Relaxed crystal structures

Cd3In2Te6 (C2), relaxed in r2SCAN+rVV10:
{"group": "C2", "cell": {"a": 14.279, "b": 6.322, "c": 9.001, "beta": 108.9}, "sites": [["Cd", "2a", 0, 0, 0], ["Cd", "4c", 0.1595, 0.4584, 0.818], ["In", "4c", 0.1652, 0.4518, 0.34], ["Te", "4c", 0.0028, 0.1846, 0.2817], ["Te", "4c", 0.1515, 0.7414, 0.571], ["Te", "4c", 0.1654, 0.7099, 0.0828]]}
